Relaxed structures: Zn0.0625Cd0.9375Se/Cd0.3125Mg0.6875Se on InP(001)

Each layer is strained to the substrate's lattice, and an alloy is one quasirandom cell.

A superlattice of the two layers (Cd31Mg15Se48Zn2), relaxed in r2SCAN:
96
Lattice="8.3226 0 0 0 8.3226 0 0 0 37.5222" pbc="T T T"
Cd 0.009 4.169 0.777
Cd 4.153 4.175 0.788
Zn 0.014 8.307 0.781
Cd 4.158 8.309 0.792
Se 1.971 8.312 2.275
Se 6.359 8.319 2.254
Se 2.08 4.167 2.395
Se 6.243 4.163 2.372
Cd 2.065 2.045 3.938
Cd 6.258 2.046 3.929
Cd 6.259 6.276 3.935
Cd 2.064 6.275 3.955
Se 4.164 2.073 5.538
Se 4.167 6.251 5.545
Se 8.32 2.078 5.563
Se 8.316 6.244 5.572
Cd 4.163 0.003 7.166
Cd 8.321 0.003 7.171
Cd 4.162 4.16 7.17
Cd 8.321 4.159 7.174
Se 2.079 0.001 8.771
Se 6.243 0.001 8.774
Se 2.072 4.162 8.797
Se 6.25 4.162 8.799
Cd 2.045 2.065 10.4
Cd 6.276 2.066 10.4
Cd 2.045 6.259 10.4
Cd 6.276 6.259 10.401
Se 4.161 2.081 11.954
Se 4.161 6.243 11.956
Se 8.321 1.967 12.074
Se 8.322 6.358 12.076
Cd 8.32 4.161 13.545
Cd 4.163 0.002 13.561
Zn 8.319 0.003 13.564
Cd 4.164 4.161 13.551
Se 1.973 0.006 15.038
Se 6.348 0.003 15.048
Se 2.082 4.156 15.144
Se 6.24 4.159 15.154
Cd 2.074 2.049 16.714
Cd 6.247 2.05 16.723
Cd 2.075 6.274 16.695
Cd 6.248 6.273 16.714
Se 0.004 2.077 18.336
Se 4.156 2.114 18.337
Se 4.152 6.202 18.321
Se 0.009 6.251 18.32
Cd 0.02 4.17 19.935
Mg 4.146 4.163 19.874
Cd 0.017 8.32 19.938
Cd 4.144 8.313 19.9
Se 6.173 4.216 21.434
Se 2.155 4.163 21.492
Se 6.233 8.272 21.506
Se 2.09 0.002 21.563
Mg 2.086 2.1 23.01
Cd 6.23 2.102 23.02
Mg 2.089 6.226 23.015
Mg 6.237 6.223 23.013
Se 4.169 6.24 24.513
Se 8.317 6.236 24.501
Se 0.053 2.088 24.565
Se 4.1 2.085 24.581
Mg 4.17 4.183 26.029
Mg 8.313 4.181 26.028
Mg 4.17 8.305 26.026
Mg 8.314 8.305 26.026
Se 2.082 4.231 27.489
Se 6.24 4.163 27.53
Se 2.086 8.262 27.501
Se 6.237 8.317 27.541
Cd 2.102 2.092 29.036
Mg 6.224 2.085 29.027
Mg 6.224 6.234 29.041
Mg 2.097 6.239 29.055
Se 8.268 2.089 30.549
Se 0.001 6.234 30.493
Se 4.22 2.145 30.616
Se 4.159 6.165 30.56
Cd 0.007 8.305 32.119
Cd 4.156 8.299 32.116
Cd 0.006 4.181 32.152
Mg 4.153 4.175 32.176
Se 2.116 4.165 33.743
Se 6.204 4.227 33.713
Se 2.078 8.317 33.744
Se 6.247 8.254 33.717
Mg 2.049 2.071 35.221
Cd 6.266 2.074 35.244
Mg 2.057 6.25 35.24
Mg 6.27 6.247 35.274
Se 4.096 2.082 36.727
Se 4.156 6.24 36.683
Se 0.056 1.966 36.831
Se 0.011 6.349 36.791
